Relaxed crystal structures

Pb2OICl (Cmme), relaxed in r2SCAN+rVV10:
{"group": "Cmme", "cell": {"a": 6.228, "b": 13.2, "c": 6.547}, "sites": [["Pb", "8m", 0, 0.0999, 0.1811], ["O", "4a", 0.25, 0, 0], ["I", "4g", 0, 0.25, 0.7546], ["Cl", "4b", 0.25, 0, 0.5]]}

Cs3OI (P63/mmc), relaxed in r2SCAN+rVV10:
{"group": "P6_3/mmc", "cell": {"a": 7.973, "c": 7.065}, "sites": [["Cs", "6h", 0.1574, 0.3148, 0.25], ["O", "2a", 0, 0, 0], ["I", "2d", "1/3", "2/3", 0.75]]}

Sn2OI2 (Ibam), relaxed in r2SCAN+rVV10:
{"group": "Ibam", "cell": {"a": 8.344, "b": 12.834, "c": 6.017}, "sites": [["Sn", "8j", 0.1544, 0.0845, 0], ["I", "8j", 0.1713, 0.3807, 0], ["O", "4a", 0, 0, 0.25]]}

Pb2OI2 (Ibam), relaxed in r2SCAN+rVV10:
{"group": "Ibam", "cell": {"a": 7.777, "b": 12.88, "c": 6.33}, "sites": [["Pb", "8j", 0.1741, 0.0853, 0], ["I", "8j", 0.1601, 0.3618, 0], ["O", "4a", 0, 0, 0.25]]}

Sn2OICl (Cmme), relaxed in r2SCAN+rVV10:
{"group": "Cmme", "cell": {"a": 6.086, "b": 12.807, "c": 6.412}, "sites": [["Sn", "8m", 0, 0.0999, 0.1773], ["O", "4a", 0.25, 0, 0], ["I", "4g", 0, 0.25, 0.7509], ["Cl", "4b", 0.25, 0, 0.5]]}

Sn2OI2 (C2/m), relaxed in r2SCAN+rVV10:
{"group": "C2/m", "cell": {"a": 11.262, "b": 10.295, "c": 6.657, "beta": 111.74}, "sites": [["Sn", "4g", 0, 0.1617, 0], ["Sn", "4i", 0.2727, 0, 0.4488], ["O", "4i", 0.1031, 0, 0.1801], ["I", "8j", 0.8202, 0.1889, 0.2927]]}

NaIO4 (I41/a), relaxed in r2SCAN+rVV10:
{"group": "I4_1/a", "origin": 2, "cell": {"a": 5.267, "c": 11.679}, "sites": [["I", "4a", 0, 0.25, 0.125], ["Na", "4b", 0, 0.25, 0.625], ["O", "16f", 0.1545, 0.0118, 0.2075]]}

LaOI2 (C2/m), relaxed in r2SCAN+rVV10:
{"group": "C2/m", "cell": {"a": 5.877, "b": 5.937, "c": 14.288, "beta": 102.56}, "sites": [["La", "4i", 0.294, 0, 0.0842], ["O", "4g", 0, 0.2502, 0], ["I", "4i", 0.8642, 0, 0.2167], ["I", "4i", 0.3284, 0, 0.4201]]}

Sn2(BO3)I (P321), relaxed in r2SCAN+rVV10:
{"group": "P321", "cell": {"a": 4.866, "c": 7.099}, "sites": [["Sn", "2d", "1/3", "2/3", 0.1933], ["B", "1a", 0, 0, 0], ["O", "3e", 0.2838, 0, 0], ["I", "1b", 0, 0, 0.5]]}

Pb2OIBr (Cmme), relaxed in r2SCAN+rVV10:
{"group": "Cmme", "cell": {"a": 6.394, "b": 13.149, "c": 6.816}, "sites": [["Pb", "8m", 0, 0.1, 0.1705], ["O", "4a", 0.25, 0, 0], ["I", "4g", 0, 0.25, 0.7661], ["Br", "4b", 0.25, 0, 0.5]]}

Cs2TaOI5 (I4mm), relaxed in r2SCAN+rVV10:
{"group": "I4mm", "cell": {"a": 7.995, "c": 11.562}, "sites": [["Cs", "4b", 0, 0.5, 0.25], ["Ta", "2a", 0, 0, 0.0225], ["O", "2a", 0, 0, 0.1717], ["I", "2a", 0, 0, 0.7573], ["I", "8c", 0.2464, 0.2464, 0.0011]]}
